Relaxed surfaces of NbC2V2Se2 (P-3m1)

Miller indices refer to the conventional cell with roughly a = 3.2 Å, c = 11.2 Å. A slab's termination, or an adsorbate's site, needn't be the most stable one. Unless it was free, the lattice is the bulk crystal's, which may come from another functional.

A (0001) slab (2 C, 1 Nb, 2 Se and 2 V atoms, net moment 0.7 μB), relaxed in r2SCAN:
7
Lattice="3.1298 0 0 -1.5649 2.7105 0 0 0 22.9802" pbc="T T F"
Se 1.565 0.904 7.391
V 0 1.807 9.105
C 1.565 0.904 10.162
Nb 0 0 11.49
C 0 1.807 12.819
V 1.565 0.904 13.875
Se 0 1.807 15.589
